Relaxed point defects in Na3AuGa4Si8O24 (P2)

Each is one defect in a periodic cell, named by the atoms that it adds and removes. Nearby atoms may have rearranged, and its site needn't be the most stable one. Unless it was free, the lattice is the bulk crystal's, which may come from another functional.

Ga in place of one O atom (Au2Ga9Na6O47Si16, charge -3), loosely relaxed in r2SCAN:
80
Lattice="-2.9289 0 -9.1439 5.2969 -8.7622 0.0043 -5.2969 -8.7622 -0.0043" pbc="T T T"
Ga -0.242 -10.561 -9.122
Ga -5.543 -10.51 -9.102
Na -5.57 -5.264 -9.086
Na -0.205 -5.171 -9.079
Na -2.855 -8.781 -9.019
Na -8.134 -8.792 -8.949
O -4.583 -11.952 -8.15
O -1.915 -10.686 -8.06
O -4.576 -3.301 -8.087
O -1.965 -2.001 -8.064
O -2.027 -13.454 -8.04
O -4.88 -9.148 -7.962
O 0.429 -9.308 -7.851
O 1.538 -7.034 -7.913
O -2.209 -4.81 -7.892
O -1.173 -7.164 -7.826
O -6.503 -7.01 -7.838
O -3.819 -6.88 -7.843
Si -2.58 -14.764 -7.256
Si 0.242 -7.826 -7.299
Si -5.155 -7.719 -7.307
Si -2.442 -6.266 -7.258
O -3.931 -13.803 -6.598
Si -4.583 -12.226 -6.49
Si 0.726 -12.19 -6.444
Si -1.916 -10.634 -6.41
Si -1.883 -1.83 -6.434
O -5.62 -10.838 -6.049
O -3.223 -11.45 -5.914
O -0.517 -11.286 -5.889
O 3.077 -9.141 -5.852
O -4.679 -4.917 -5.913
O -3.207 -2.695 -5.903
O -2.062 -9.161 -5.794
O -2.265 -15.288 -5.7
O -5.058 -7.694 -5.661
O 0.213 -7.71 -5.666
O -2.522 -6.511 -5.624
Au -1.103 -4.569 -5.474
Na -4.09 -9.554 -4.775
Ga 1.376 -6.338 -4.786
Na 1.164 -9.643 -4.693
Ga -1.433 -16.677 -4.627
Ga -1.478 -7.879 -4.477
Ga -4.127 -6.116 -4.546
Au -2.136 -13.395 -3.748
O 2.122 -7.847 -3.573
Ga 0.338 -4.739 -3.574
O -0.464 -15.139 -3.543
O -3.242 -7.781 -3.471
O -1.022 -6.379 -3.31
O -3.484 -4.85 -3.263
O 0.445 -11.335 -3.194
O -0.523 -8.978 -3.246
O -2.196 -2.512 -3.199
O -4.741 -10.863 -3.148
O -2.325 -10.716 -3.086
O -0.929 -0.173 -3.128
Si 1.791 -12.129 -2.689
Si -3.499 -11.871 -2.677
Si -0.809 -10.43 -2.63
Si -0.908 -1.679 -2.622
Si 2.077 -7.834 -1.952
Si -0.58 -14.944 -1.906
Si -3.3 -7.876 -1.837
Si -0.713 -6.346 -1.736
O 0.734 -7.032 -1.393
O 3.338 -6.936 -1.396
O -4.579 -6.987 -1.336
O -0.626 -13.509 -1.206
O 2.003 -9.247 -1.211
O -3.476 -9.29 -1.14
O -1.959 -7.222 -1.141
O -0.781 -4.893 -1.051
O -3.554 -11.998 -1.004
O 1.774 -12.019 -1.046
O -0.825 -10.615 -1.001
O -0.918 -1.945 -0.996
Ga 0.062 -12.183 -0.001
Ga 0.033 -3.482 -0.002

Ga in place of one O atom (Au2Ga9Na6O47Si16, charge +2, atomic moments summing to 0.8 μB), loosely relaxed in r2SCAN:
80
Lattice="-2.9289 0 -9.1439 5.2969 -8.7622 0.0043 -5.2969 -8.7622 -0.0043" pbc="T T T"
Na -5.49 -5.259 -9.138
Ga -2.827 -3.409 -9.055
Ga -0.2 -10.661 -9.024
Na -8.144 -8.775 -9.005
Ga -5.37 -10.598 -8.865
Na -2.745 -8.809 -8.869
O -4.496 -12.103 -8.117
O -1.904 -10.779 -8.079
O -4.546 -3.371 -8.095
O -1.878 -1.893 -8.04
O -2.159 -13.554 -7.934
O 0.419 -9.275 -7.918
O -6.431 -7.167 -7.922
O -1.155 -7.128 -7.887
O 1.522 -6.943 -7.907
O -3.789 -6.834 -7.906
O -2.137 -4.739 -7.914
O -4.758 -9.212 -7.828
Si -2.393 -15.012 -7.345
Si 0.233 -7.801 -7.346
Si -5.036 -7.725 -7.29
Si -2.396 -6.206 -7.308
Si -4.511 -12.278 -6.482
Si 0.729 -12.21 -6.437
Si -1.906 -10.686 -6.422
Si -1.881 -1.85 -6.402
O 0.585 -5.053 -6.112
O -0.422 -2.494 -5.981
O -3.166 -11.587 -5.899
O -0.487 -11.27 -5.899
O -2.167 -9.203 -5.876
O -4.674 -4.936 -5.942
O -3.187 -2.723 -5.927
O -2.058 -0.409 -5.781
O -2.393 -15.218 -5.734
O 0.222 -7.741 -5.708
O -5.055 -7.617 -5.663
O -2.425 -6.436 -5.685
Na -4.292 -9.621 -4.895
Ga 1.194 -6.34 -4.77
Na 1.169 -9.659 -4.707
Au -1.541 -4.46 -4.745
Ga -1.451 -16.547 -4.631
Ga -1.481 -7.945 -4.644
Ga -4.171 -6.116 -4.605
O -0.579 -14.981 -3.597
O -3.209 -7.697 -3.633
O 2.106 -7.75 -3.638
Au -2.806 -13.468 -3.508
O -0.456 -6.541 -3.543
O -0.65 -9.046 -3.302
O 0.388 -11.42 -3.187
O -2.293 -10.988 -3.163
O -6.118 -8.879 -3.198
O -3.491 -4.922 -3.212
Ga 0.182 -4.163 -3.21
O -2.302 -2.496 -3.19
O 0.336 -2.219 -3.005
Si 1.728 -12.178 -2.662
Si -0.807 -10.48 -2.634
Si -1.319 -1.433 -2.431
Si -3.572 -10.794 -2.201
Si -0.56 -14.909 -1.958
Si 2.206 -7.851 -2.021
Si -3.26 -7.732 -2.025
Si -0.489 -6.507 -1.917
O 2.496 -9.389 -1.546
O -3.42 -9.303 -1.478
O -0.387 -4.909 -1.452
O -1.9 -7.12 -1.362
O -4.548 -6.979 -1.401
O 3.387 -6.918 -1.409
O -0.641 -13.449 -1.313
O 0.795 -7.335 -1.349
O 1.789 -12.074 -1.017
O -0.868 -10.598 -0.989
O -3.515 -11.809 -0.939
O -0.894 -1.98 -0.914
Ga 0.112 -12.276 -0.019
Na 2.721 -5.192 -0.007

Ga in place of one O atom (Au2Ga9Na6O47Si16, charge +4, atomic moments summing to 0.8 μB), loosely relaxed in r2SCAN:
80
Lattice="-2.9289 0 -9.1439 5.2969 -8.7622 0.0043 -5.2969 -8.7622 -0.0043" pbc="T T T"
Ga -5.566 -10.399 -9.096
O -4.78 -12.101 -8.149
O -2.006 -10.787 -8.06
O -4.576 -3.323 -8.082
O -2.031 -1.858 -8.119
O -4.785 -9.162 -7.856
O -2.431 -13.567 -7.776
O 1.626 -7.217 -7.825
O -6.302 -6.988 -7.809
O -1.021 -6.944 -7.77
O -3.677 -6.713 -7.744
O -0.031 -9.291 -7.609
O -1.781 -4.608 -7.496
Si -2.39 -15.142 -7.254
Si -4.941 -7.701 -7.228
Si 0.25 -7.732 -7.151
Si -2.288 -6.174 -7.103
Si -0.358 -3.91 -6.886
Si -1.321 -10.048 -6.77
Si -2.04 -1.734 -6.472
Si 0.691 -12.118 -6.425
Ga -2.962 -12.532 -6.231
O 0.651 -4.878 -6.043
O -0.702 -2.579 -5.994
O -0.489 -11.118 -5.893
O -2.145 -9.051 -5.858
O -3.263 -2.641 -5.897
O 3.154 -9.055 -5.841
O 0.414 -13.548 -5.719
O -2.481 -15.203 -5.627
O -5.003 -7.615 -5.591
O 0.241 -7.639 -5.53
O -2.374 -6.33 -5.495
Ga -1.419 -16.63 -4.553
Na -4.085 -9.62 -4.644
Au -1.446 -13.204 -4.471
Ga -1.464 -7.866 -4.455
Ga 1.209 -6.252 -4.475
Ga -4.092 -6.189 -4.505
Na 1.253 -9.624 -4.419
Au -1.411 -4.347 -4.384
O -0.493 -15.144 -3.489
O -3.143 -7.666 -3.48
O 2.169 -7.668 -3.484
O -3.357 -13.522 -3.368
O -0.438 -6.313 -3.444
O -6.057 -9.105 -3.291
O 0.239 -11.47 -3.185
O -2.447 -11.07 -3.205
O -0.713 -9.063 -3.207
O -3.489 -4.892 -3.231
O 0.247 -2.706 -3.214
O -2.46 -2.413 -3.15
Si 1.608 -12.175 -2.666
Si -3.637 -12.056 -2.668
Si -1.014 -1.79 -2.693
Si -1 -10.531 -2.648
Si 2.159 -7.832 -1.854
Si -0.499 -15.02 -1.848
Si -3.128 -7.757 -1.841
Si -0.462 -6.189 -1.794
O -0.784 -13.548 -1.289
O 3.56 -7.196 -1.291
O -1.745 -7.07 -1.282
O -4.396 -6.858 -1.281
O 0.936 -6.877 -1.287
O 1.897 -9.282 -1.233
O -3.332 -9.217 -1.234
O -0.601 -4.748 -1.112
O 1.604 -12.133 -1.009
O -3.641 -12.003 -1.035
O -0.985 -10.716 -1.003
O -1.036 -1.903 -1.033
Na 2.463 -5.295 -0.38
Ga 2.524 -10.676 -0.152
Na -5.332 -8.778 -0.197
Ga -0.16 -12.261 -0.09
Na -0.085 -8.731 -0.123
Ga -0.029 -3.277 -0.072
Na -2.641 -5.225 -0.007

Ga in place of one O atom (Au2Ga9Na6O47Si16, charge -2, atomic moments summing to 0.8 μB), loosely relaxed in r2SCAN:
80
Lattice="-2.9289 0 -9.1439 5.2969 -8.7622 0.0043 -5.2969 -8.7622 -0.0043" pbc="T T T"
Ga -2.853 -12.178 -9.139
Ga -0.234 -10.552 -9.119
Ga -5.534 -10.496 -9.091
Na -5.556 -5.244 -9.088
Na -0.191 -5.178 -9.065
Na -2.861 -8.785 -9.01
Na -8.118 -8.769 -8.918
O -4.569 -11.941 -8.146
O -1.912 -10.675 -8.058
O -4.57 -3.295 -8.091
O -1.944 -2.013 -8.062
O -2.028 -13.439 -8.015
O -4.899 -9.141 -7.95
O 0.451 -9.296 -7.851
O 1.528 -6.987 -7.88
O -3.844 -6.878 -7.859
O -2.229 -4.838 -7.923
O -1.185 -7.19 -7.834
O -6.52 -7.001 -7.808
Si 0.243 -7.819 -7.295
Si -5.168 -7.713 -7.292
Si -2.459 -6.301 -7.272
Si -2.568 -14.744 -7.222
O -3.913 -13.767 -6.516
Si -4.569 -12.189 -6.492
Si 0.724 -12.175 -6.442
Si -1.914 -10.622 -6.408
Si -1.877 -1.811 -6.431
O -5.613 -10.822 -6.014
O -3.218 -11.43 -5.892
O -0.518 -11.275 -5.885
O 3.08 -9.111 -5.877
O -4.68 -4.9 -5.906
O -3.21 -2.667 -5.907
O -2.066 -9.151 -5.793
O 0.208 -7.689 -5.659
Au -1.201 -4.544 -5.705
O -2.245 -15.238 -5.646
O -5.055 -7.679 -5.647
O -2.549 -6.531 -5.636
Ga 1.37 -6.338 -4.783
Na -4.104 -9.573 -4.698
Na 1.168 -9.627 -4.706
Ga -1.417 -16.69 -4.623
Ga -1.498 -7.883 -4.488
Ga -4.143 -6.111 -4.546
Au -2.205 -13.472 -3.65
Ga 0.072 -4.749 -3.73
O 2.173 -7.83 -3.556
O -0.505 -15.116 -3.521
O -3.247 -7.773 -3.468
O -1.031 -6.387 -3.317
O 0.434 -11.335 -3.197
O -4.786 -11.179 -3.174
O -6.074 -9.042 -3.235
O -0.494 -8.944 -3.245
O -3.504 -4.865 -3.247
O -2.209 -2.53 -3.203
O -2.313 -10.647 -3.112
Si 1.773 -12.138 -2.684
Si -3.359 -11.841 -2.649
Si -0.782 -10.391 -2.631
Si -0.892 -1.751 -2.639
Si -0.569 -14.951 -1.871
Si 2.085 -7.833 -1.931
Si -3.295 -7.877 -1.836
Si -0.705 -6.352 -1.739
O 0.743 -7.026 -1.394
O 3.365 -6.973 -1.364
O -4.57 -6.997 -1.322
O -0.623 -13.513 -1.183
O -3.478 -9.308 -1.164
O 2.009 -9.261 -1.224
O -1.956 -7.213 -1.141
O -0.746 -4.856 -1.135
O -3.538 -12.011 -1.013
O 1.773 -12.017 -1.042
O -0.835 -10.607 -1.008
O -0.896 -1.945 -1.007
Ga 0.032 -3.467 -0.002

Ga in place of one Na atom (Au2Ga9Na5O48Si16, charge +2), loosely relaxed in r2SCAN:
80
Lattice="-2.9289 0 -9.1439 5.2969 -8.7622 0.0043 -5.2969 -8.7622 -0.0043" pbc="T T T"
Ga -2.864 -12.247 -9.13
Ga -5.467 -10.572 -9.113
Na -2.905 -8.761 -9.111
Na -5.51 -5.206 -9.072
Na -0.219 -5.215 -9.099
O 0.813 -9.025 -8.213
O -4.541 -3.208 -8.169
O -2.013 -1.747 -8.168
O -4.58 -12.062 -8.127
O -1.899 -10.619 -8.129
O -4.873 -9.218 -7.906
O -2.183 -4.766 -7.851
O -2.107 -13.407 -7.815
O -1.137 -7.157 -7.844
O -6.474 -7.083 -7.843
O -3.805 -6.866 -7.847
O 1.488 -6.645 -7.84
Si -5.075 -7.759 -7.281
Si 0.331 -7.676 -7.333
Si -2.404 -6.248 -7.264
Si -2.381 -14.875 -7.245
Si -4.589 -12.123 -6.481
Si 0.73 -12.092 -6.508
Si -1.94 -10.533 -6.488
Si -1.953 -1.718 -6.489
O -3.214 -11.42 -5.958
O -0.467 -11.077 -6.009
O -3.198 -2.632 -5.968
O -0.526 -2.357 -6.034
O -2.186 -9.084 -5.877
O 3.106 -9.028 -5.9
O -4.743 -4.802 -5.893
O 0.513 -4.821 -5.84
O 0.264 -7.706 -5.701
O -2.444 -15.091 -5.618
O -5.092 -7.619 -5.648
O -2.456 -6.408 -5.626
Na -4.163 -9.583 -4.694
Ga -1.505 -16.587 -4.595
Au -1.443 -13.093 -4.592
Na 1.159 -9.597 -4.591
Ga -1.484 -7.894 -4.594
Ga -4.147 -6.149 -4.586
Ga 1.159 -6.148 -4.566
Au -1.503 -4.368 -4.634
O 2.066 -7.68 -3.569
O -0.561 -6.433 -3.569
O -0.526 -15.179 -3.513
O -3.259 -7.746 -3.526
O -6.126 -9.134 -3.391
O -0.831 -9.136 -3.289
O 0.42 -11.399 -3.199
O -2.285 -11.345 -3.158
O -3.558 -4.984 -3.15
O 1.755 -4.933 -3.184
O -2.266 -2.635 -3.174
O 0.421 -2.616 -3.224
Si -0.918 -1.819 -2.759
Si -0.906 -10.599 -2.664
Si -3.595 -12.198 -2.638
Si 1.703 -12.229 -2.628
Si -0.631 -15.001 -1.89
Si -3.282 -7.826 -1.91
Si 2.018 -7.791 -1.934
Si -0.624 -6.245 -1.936
O -1.978 -7.033 -1.359
O 0.684 -7.025 -1.355
O 3.309 -6.973 -1.358
O 1.965 -9.273 -1.326
O -4.751 -7.28 -1.258
O -0.732 -4.761 -1.32
O -0.589 -13.549 -1.243
O -3.493 -9.278 -1.144
O -0.852 -1.78 -1.081
O -3.608 -12.057 -0.986
O 1.75 -12.059 -0.996
O -0.913 -10.695 -1.022
Ga 0.085 -0.345 -0.166
Ga 2.641 -10.51 -0.068
Ga 0.027 -3.626 -0.019

Ga in place of one Na atom (Au2Ga9Na5O48Si16, charge +1, atomic moments summing to 0.8 μB), loosely relaxed in r2SCAN:
80
Lattice="-2.9289 0 -9.1439 5.2969 -8.7622 0.0043 -5.2969 -8.7622 -0.0043" pbc="T T T"
Na -0.249 -5.245 -9.139
O -4.6 -3.283 -8.167
O -4.628 -12.054 -8.143
O -1.971 -10.664 -8.14
O -2.016 -1.859 -8.139
O 0.561 -9.205 -7.986
O -2.22 -13.457 -7.864
O -4.901 -9.233 -7.901
O -2.202 -4.762 -7.862
O -1.141 -7.133 -7.828
O -6.431 -7.043 -7.815
O -3.788 -6.901 -7.842
O 1.478 -6.794 -7.816
Si -2.413 -14.927 -7.265
Si -5.068 -7.771 -7.273
Si 0.267 -7.757 -7.28
Si -2.41 -6.238 -7.263
Si -4.614 -12.145 -6.503
Si 0.692 -12.146 -6.515
Si -1.975 -10.561 -6.501
Si -1.977 -1.774 -6.47
O -3.258 -11.423 -5.959
O -0.539 -11.179 -6.003
O -3.258 -2.649 -5.962
O -0.558 -2.418 -5.999
O -2.168 -9.106 -5.884
O 3.124 -9.08 -5.865
O -4.749 -4.862 -5.92
O 0.514 -4.851 -5.869
O -2.448 -15.121 -5.63
O -5.069 -7.663 -5.636
O 0.244 -7.699 -5.647
O -2.446 -6.414 -5.632
Ga -1.473 -16.6 -4.589
Au -1.464 -13.109 -4.589
Na -4.134 -9.593 -4.637
Na 1.17 -9.595 -4.582
Ga -1.477 -7.885 -4.593
Ga -4.119 -6.154 -4.599
Ga 1.176 -6.16 -4.575
Au -1.452 -4.37 -4.581
O -0.495 -15.133 -3.551
O 2.123 -7.673 -3.55
O -3.193 -7.702 -3.542
O -0.5 -6.433 -3.55
O -6.079 -9.084 -3.312
O -0.805 -9.123 -3.31
O -3.469 -4.871 -3.29
O 0.38 -11.389 -3.213
O -2.326 -11.283 -3.183
O 1.764 -4.897 -3.222
O 0.382 -2.609 -3.212
O -2.312 -2.492 -3.178
Si -3.609 -12.17 -2.651
Si 1.704 -12.161 -2.666
Si -0.935 -10.575 -2.678
Si -0.927 -1.78 -2.702
Si -0.528 -14.929 -1.917
Si -3.207 -7.76 -1.91
Si 2.131 -7.784 -1.914
Si -0.526 -6.248 -1.919
O -1.807 -7.128 -1.357
O 3.48 -7.032 -1.368
O -4.428 -6.814 -1.363
O -0.707 -13.456 -1.317
O 1.988 -9.254 -1.295
O 0.835 -6.942 -1.338
O -0.716 -4.772 -1.315
O -3.491 -9.213 -1.203
O 1.711 -12.062 -1.027
O -3.615 -12.046 -1.006
O -0.947 -10.661 -1.038
O -0.894 -1.867 -1.033
Ga 0.003 -12.24 -0.017
Ga -2.595 -10.533 -0.005
Ga 2.607 -10.537 -0.029
Na 0.005 -8.74 -0.006
Na -2.676 -5.254 -0.034
Ga 0.003 -3.596 -0.017
Ga 0.008 -0.339 -0.019

Ga in place of one Si atom (Au2Ga9Na6O48Si15, charge -3), loosely relaxed in r2SCAN:
80
Lattice="-2.9289 0 -9.1439 5.2969 -8.7622 0.0043 -5.2969 -8.7622 -0.0043" pbc="T T T"
Ga -0.263 -10.535 -9.125
O -4.595 -12.101 -8.164
O 0.637 -12.051 -8.115
O -1.976 -10.686 -8.12
O -2.055 -1.87 -8.097
O -2.196 -13.532 -7.88
O -4.866 -9.315 -7.861
O 0.421 -9.243 -7.882
O -6.341 -7.094 -7.862
O 1.588 -6.962 -7.885
O -2.251 -4.731 -7.851
O -3.711 -6.992 -7.82
O -1.055 -7.017 -7.802
Si -2.353 -15.015 -7.294
Si -5.009 -7.841 -7.267
Si 0.293 -7.777 -7.254
Si -2.384 -6.205 -7.259
Si -4.601 -12.208 -6.537
Si 0.61 -12.199 -6.481
Si -1.995 -10.555 -6.477
Si -2.018 -1.891 -6.477
O -3.372 -11.287 -6
O -0.635 -11.277 -5.952
O 0.708 -4.948 -5.989
O -0.669 -2.688 -6.027
O -2.091 -9.08 -5.872
O -4.797 -4.926 -5.922
O -3.339 -2.694 -5.925
O -2.08 -0.473 -5.766
O -2.36 -15.339 -5.708
O -5.016 -7.735 -5.636
O 0.314 -7.695 -5.64
O -2.434 -6.367 -5.637
Ga -1.423 -16.656 -4.572
Na 1.236 -9.601 -4.573
Ga -1.399 -7.879 -4.552
Ga -4.088 -6.144 -4.603
Na -4.061 -9.605 -4.462
Ga 1.329 -6.051 -4.492
Au -1.328 -4.374 -4.362
Au -1.89 -13.243 -4.257
O -0.594 -6.423 -3.646
O -0.403 -15.218 -3.541
O -3.148 -7.666 -3.536
O 2.168 -7.699 -3.523
O -0.521 -8.997 -3.265
O -3.53 -4.818 -3.297
O 0.184 -2.663 -3.35
O 0.257 -11.414 -3.221
O 2.833 -11.117 -3.189
O -2.453 -10.633 -3.208
O -6.078 -9.06 -3.21
Ga -3.487 -12.205 -2.79
Si 1.619 -12.108 -2.68
Si -0.965 -10.428 -2.691
O 1.112 -5.23 -2.711
Si -0.989 -1.798 -2.683
Si -0.293 -6.031 -2.011
Si -0.497 -14.95 -1.926
Si 2.126 -7.81 -1.886
Si -3.083 -7.676 -1.889
O 3.496 -7.045 -1.365
O -1.722 -6.944 -1.441
O -0.684 -13.502 -1.274
O 2.028 -9.274 -1.254
O 0.788 -7.097 -1.272
O -4.401 -6.814 -1.343
O -3.314 -9.072 -1.145
O -0.764 -4.728 -1.141
O 1.672 -12.054 -1.038
O -0.931 -10.66 -1.048
O -0.965 -1.935 -1.042
O -3.582 -11.942 -0.924
Ga -2.678 -10.502 -0.065
Na -0.032 -8.787 -0.054
Na -5.321 -8.749 -0.104
Na -2.631 -5.245 -0.052
Na 2.589 -5.183 -0.113
Ga 0 -12.233 -0.016
Ga 0.028 -3.444 -0.032

Ga in place of one Si atom (Au2Ga9Na6O48Si15, charge -1), loosely relaxed in r2SCAN:
80
Lattice="-2.9289 0 -9.1439 5.2969 -8.7622 0.0043 -5.2969 -8.7622 -0.0043" pbc="T T T"
Ga -5.599 -10.533 -9.144
Ga -0.278 -10.522 -9.128
Ga -2.903 -3.461 -9.138
O -4.6 -12.088 -8.142
O 0.665 -12.08 -8.137
O -1.977 -10.703 -8.108
O -2.034 -1.871 -8.095
O -2.217 -13.54 -7.88
O -4.871 -9.302 -7.846
O 0.407 -9.283 -7.826
O -6.343 -7.082 -7.808
O -3.699 -7.002 -7.787
O -1.058 -7.04 -7.775
O 1.587 -6.99 -7.822
O -2.268 -4.747 -7.819
Si -2.361 -15.008 -7.256
Si -5.009 -7.835 -7.229
Si 0.282 -7.806 -7.231
Si -2.377 -6.219 -7.218
Si -4.61 -12.203 -6.514
Si 0.679 -12.213 -6.506
Si -1.992 -10.588 -6.471
Si -2 -1.841 -6.471
O -0.645 -11.388 -5.95
O -3.347 -11.341 -5.954
O 0.671 -4.939 -5.956
O -0.654 -2.64 -6.004
O -4.682 -4.943 -5.943
O -3.337 -2.632 -5.934
O -2.054 -9.132 -5.829
O -2.077 -0.413 -5.78
O -2.375 -15.245 -5.639
O -5.003 -7.719 -5.593
O 0.294 -7.69 -5.596
O -2.387 -6.406 -5.584
Au -1.51 -13.074 -4.558
Ga -4.083 -6.157 -4.57
Ga 1.256 -6.195 -4.599
Ga -1.413 -16.65 -4.543
Na -4.04 -9.633 -4.457
Na 1.245 -9.618 -4.517
Ga -1.404 -7.876 -4.538
Au -1.412 -4.35 -4.465
O -0.441 -15.159 -3.526
O -3.119 -7.66 -3.505
O 2.166 -7.743 -3.517
O -0.443 -6.361 -3.523
O -3.246 -13.815 -3.336
O -2.38 -10.912 -3.286
O -3.479 -4.818 -3.278
O 0.152 -2.696 -3.341
O 0.286 -11.402 -3.207
O 2.824 -11.078 -3.172
O -6.043 -9.053 -3.19
O -0.63 -8.998 -3.202
Ga -3.598 -12.165 -2.693
Si 1.645 -12.103 -2.66
Si -0.964 -10.477 -2.661
Si -0.999 -1.786 -2.667
Si -0.497 -14.952 -1.901
Si -3.146 -7.76 -1.868
Si 2.159 -7.789 -1.885
Si -0.476 -6.197 -1.889
O -0.685 -13.488 -1.296
O 3.525 -7.067 -1.333
O -1.77 -7.049 -1.328
O -4.412 -6.858 -1.322
O 0.891 -6.891 -1.323
O -0.653 -4.734 -1.28
O -3.34 -9.195 -1.213
O 1.964 -9.219 -1.201
O 1.684 -12.049 -1.02
O -0.956 -10.678 -1.027
O -0.972 -1.946 -1.03
O -3.587 -12.029 -0.878
Na 5.266 -8.774 -0.052
Ga -0.004 -12.243 -0.003
Na 0.002 -8.779 -0.015
Na -2.645 -5.224 -0.035
Na 2.632 -5.219 -0.023

Ga in place of one Si atom (Au2Ga9Na6O48Si15, charge -2, atomic moments summing to 0.8 μB), loosely relaxed in r2SCAN:
80
Lattice="-2.9289 0 -9.1439 5.2969 -8.7622 0.0043 -5.2969 -8.7622 -0.0043" pbc="T T T"
Ga -0.266 -10.534 -9.137
O -4.596 -12.083 -8.15
O 0.655 -12.057 -8.123
O -1.985 -10.683 -8.131
O -2.034 -1.866 -8.102
O -2.205 -13.515 -7.869
O -4.877 -9.296 -7.851
O 0.416 -9.247 -7.887
O -6.367 -7.077 -7.803
O -3.733 -6.973 -7.813
O -1.066 -7.015 -7.8
O 1.586 -6.957 -7.84
O -2.261 -4.728 -7.844
Si -2.37 -14.981 -7.251
Si 0.278 -7.785 -7.266
Si -2.397 -6.202 -7.254
Si -5.022 -7.826 -7.243
Si -4.603 -12.198 -6.523
Si 0.628 -12.183 -6.487
Si -1.997 -10.558 -6.492
Si -2.007 -1.86 -6.479
O -3.343 -11.327 -5.976
O -0.628 -11.265 -5.964
O 0.71 -4.933 -5.961
O -0.658 -2.656 -6.012
O -2.119 -9.084 -5.889
O -4.799 -4.899 -5.898
O -3.331 -2.663 -5.934
O -2.087 -0.428 -5.786
O -2.394 -15.229 -5.627
O -5.027 -7.71 -5.608
O 0.29 -7.71 -5.64
O -2.442 -6.376 -5.631
Ga -1.427 -16.655 -4.552
Na 1.226 -9.618 -4.559
Ga -1.46 -7.895 -4.564
Ga 1.191 -6.202 -4.573
Ga -4.098 -6.135 -4.594
Na -4.06 -9.624 -4.463
Au -1.352 -4.361 -4.391
Au -1.743 -13.137 -4.279
O -0.614 -6.442 -3.655
O -0.459 -15.155 -3.53
O -3.172 -7.669 -3.538
O 2.157 -7.725 -3.528
O 0.198 -2.661 -3.35
O -2.407 -10.807 -3.288
O -0.598 -9.015 -3.27
O -3.509 -4.827 -3.286
O 0.291 -11.41 -3.214
O 2.85 -11.112 -3.183
O -6.063 -9.049 -3.201
O 1.202 -5.266 -2.866
Ga -3.527 -12.253 -2.763
Si 1.649 -12.114 -2.671
Si -0.955 -10.465 -2.688
Si -0.975 -1.79 -2.677
Si -0.299 -6.043 -2.043
Si -0.498 -14.956 -1.898
Si 2.134 -7.817 -1.887
Si -3.079 -7.684 -1.893
O -1.722 -6.931 -1.449
O -0.695 -13.501 -1.268
O 2.006 -9.276 -1.256
O 0.805 -7.057 -1.298
O 3.497 -7.055 -1.35
O -4.404 -6.838 -1.338
O -3.278 -9.109 -1.193
O -0.704 -4.708 -1.213
O -0.944 -10.675 -1.051
O 1.686 -12.063 -1.031
O -0.954 -1.931 -1.038
O -3.57 -11.977 -0.921
Na -5.294 -8.754 -0.087
Na -0.047 -8.761 -0.069
Na -2.593 -5.243 -0.052
Na 2.605 -5.187 -0.06
Ga 0.004 -12.231 -0.01
Ga -2.671 -10.511 -0.041
Ga 0.034 -3.443 -0.027

Ga in place of one Au atom (AuGa9Na6O48Si16, charge +2), loosely relaxed in r2SCAN:
80
Lattice="-2.9289 0 -9.1439 5.2969 -8.7622 0.0043 -5.2969 -8.7622 -0.0043" pbc="T T T"
O -4.686 -12.046 -8.165
O -2.042 -1.956 -8.163
O 0.59 -12.135 -8.09
O -1.999 -10.697 -8.098
O -2.26 -13.484 -7.933
O -2.267 -4.746 -7.85
O -4.906 -9.271 -7.838
O 0.397 -9.313 -7.827
O -1.088 -7.085 -7.804
O -6.387 -7.048 -7.822
O 1.573 -6.984 -7.784
O -3.762 -6.938 -7.787
Si -2.389 -14.946 -7.332
Si -2.383 -6.23 -7.263
Si -5.051 -7.8 -7.242
Si 0.26 -7.83 -7.242
Si -4.726 -12.163 -6.534
Si 0.56 -12.207 -6.472
Si -2.092 -10.621 -6.471
Si -2.098 -1.822 -6.529
O 0.544 -4.907 -5.968
O -3.458 -2.593 -5.953
O -0.74 -2.563 -5.978
O -3.441 -11.361 -5.939
O 3.102 -9.108 -5.894
O -0.914 -11.655 -5.847
O -2.04 -9.179 -5.811
O 0.365 -13.647 -5.673
O -2.301 -14.921 -5.648
O -5.075 -7.666 -5.584
O 0.29 -7.674 -5.604
O -2.412 -6.42 -5.623
Ga -1.376 -13.47 -4.721
Ga -1.443 -16.74 -4.59
Ga -1.391 -7.894 -4.562
Ga 1.173 -6.134 -4.646
Au -1.504 -4.356 -4.589
Na -4.068 -9.595 -4.546
Na 1.262 -9.581 -4.483
Ga -4.005 -6.216 -4.535
O -0.563 -14.904 -3.584
O -3.045 -13.411 -3.648
O 2.203 -7.576 -3.575
O -3.121 -7.69 -3.539
O -0.417 -6.318 -3.538
O 0.283 -11.495 -3.256
O -2.322 -11.047 -3.256
O -6.036 -9.115 -3.272
O -0.631 -9.042 -3.244
O -3.445 -4.879 -3.243
O 0.356 -2.699 -3.245
O -2.384 -2.418 -3.216
Si -3.501 -12.053 -2.756
Si 1.679 -12.142 -2.67
Si -0.904 -10.505 -2.66
Si -0.941 -1.836 -2.67
Si -0.509 -14.894 -1.897
Si -3.147 -7.784 -1.894
Si 2.164 -7.747 -1.918
Si -0.494 -6.186 -1.896
O -1.766 -7.082 -1.362
O 3.54 -7.049 -1.367
O -4.437 -6.87 -1.417
O 0.919 -6.821 -1.365
O -0.707 -13.437 -1.307
O -3.358 -9.231 -1.259
O 1.972 -9.204 -1.296
O -0.706 -4.724 -1.297
O -3.566 -12.106 -1.124
O 1.676 -12.007 -1.039
O -0.939 -10.653 -1.031
O -0.965 -1.969 -1.035
Na 5.252 -8.772 -0.07
Na -2.69 -5.209 -0.111
Ga -0.029 -12.186 -0.019
Ga -2.661 -10.505 -0.007
Ga 2.624 -10.51 -0.018
Na 0.005 -8.743 -0.011
Na 2.642 -5.225 0.001
Ga -0.008 -3.496 -0.024
